Relaxed crystal structures

AcSiSe3 (P21/c), relaxed in r2SCAN:
{"group": "P2_1/c", "cell": {"a": 7.015, "b": 8.151, "c": 11.906, "beta": 124.26}, "sites": [["Ac", "4e", 0.2085, 0.1217, 0.2498], ["Si", "4e", 0.1356, 0.5983, 0.065], ["Se", "4e", 0.0794, 0.1896, 0.9372], ["Se", "4e", 0.2912, 0.6851, 0.9515], ["Se", "4e", 0.3907, 0.0096, 0.7721]]}
